Relaxed point defects in TiMn4N5 (I4/mmm)

Each is one defect in a periodic cell, named by the atoms that it adds and removes. Nearby atoms may have rearranged, and its site needn't be the most stable one. Unless it was free, the lattice is the bulk crystal's, which may come from another functional.

One N vacancy (Mn40N49Ti10, net moment 0.4 μB), relaxed in r2SCAN:
99
Lattice="-2.9259 8.8981 0 -8.9282 -3.0162 0 1.4629 -4.449 10.5487" pbc="T T T"
N -4.464 -1.508 0.008
Ti -8.919 -0.041 0
Ti -8.901 2.926 0.005
Ti -2.953 2.956 0.005
N -1.463 4.449 0.03
Ti -2.935 5.922 0
N -5.951 -3.002 2.114
Mn -7.439 -1.522 2.128
Mn -4.464 -1.508 2.148
Mn -1.489 -1.494 2.128
N -8.914 -0.042 2.112
N -5.952 -0.035 2.113
N -2.977 -0.014 2.114
N 0 0 2.079
Mn -7.421 1.447 2.147
Mn -4.444 1.461 2.137
Mn -1.47 1.468 2.148
N -8.906 2.931 2.103
N -5.927 2.941 2.113
N -2.948 2.951 2.103
Mn -10.384 4.414 2.148
Mn -7.41 4.421 2.137
Mn -4.433 4.435 2.147
Mn -1.463 4.449 2.125
N -5.902 5.917 2.113
N -2.94 5.923 2.112
Mn -5.969 -3.001 4.234
Mn -2.993 -2.988 4.225
N -4.464 -1.508 4.233
Mn -8.914 -0.054 4.236
Mn -5.935 -0.028 4.225
Mn -2.959 -0.016 4.234
Mn 0 0 4.22
N -7.419 1.443 4.241
N -4.441 1.471 4.245
Mn -8.9 2.923 4.225
Mn -5.927 2.941 4.221
Mn -2.954 2.959 4.225
N -7.413 4.411 4.245
N -4.435 4.439 4.241
N -1.463 4.449 4.211
Mn -2.94 5.935 4.236
N -7.473 -4.471 4.289
N -7.463 -1.549 4.29
N -1.465 -1.467 4.29
N -1.455 1.455 4.289
Mn -7.427 -4.516 6.335
N -6.012 -3.007 6.32
N -3.019 -3.024 6.32
N -0.017 -2.917 6.322
Mn -7.424 -1.509 6.341
Mn -4.464 -1.508 6.328
Mn -1.505 -1.507 6.341
N -8.911 -0.099 6.322
N -5.909 0.008 6.32
N -2.916 -0.009 6.32
Mn -7.4 1.437 6.327
Mn -4.437 1.476 6.33
Mn -1.501 1.5 6.335
N -8.871 2.925 6.324
N -5.927 2.941 6.309
N -2.983 2.957 6.324
Mn -7.417 4.406 6.33
Mn -4.454 4.445 6.327
Mn -1.463 4.449 6.328
N -7.475 -4.472 8.402
N -4.483 -4.485 8.443
N -1.513 -4.454 8.439
Mn -5.964 -3.003 8.401
Mn -2.991 -2.99 8.418
Mn -0.014 -2.966 8.396
N -7.455 -1.543 8.411
N -4.464 -1.508 8.445
N -1.473 -1.473 8.411
Mn -8.914 -0.05 8.396
Mn -5.937 -0.026 8.418
Mn -2.964 -0.013 8.401
N -7.416 1.438 8.439
N -4.446 1.469 8.443
N -1.454 1.456 8.402
Mn -8.901 2.929 8.411
Mn -5.927 2.941 8.41
Mn -2.953 2.953 8.411
N -1.463 4.449 8.445
Mn 0 0 8.452
N -5.973 -5.972 10.532
Ti -4.48 -4.479 10.547
Ti -1.504 -4.466 10.541
N -5.96 -3.001 10.543
N -2.986 -2.985 10.543
N -0.015 -2.968 10.528
Ti -4.464 -1.508 10.543
N -8.913 -0.048 10.528
N -5.942 -0.031 10.543
N -2.968 -0.015 10.543
Ti -7.424 1.449 10.541
Ti -4.448 1.463 10.547
N -2.955 2.955 10.532
Ti -1.463 4.449 10.534
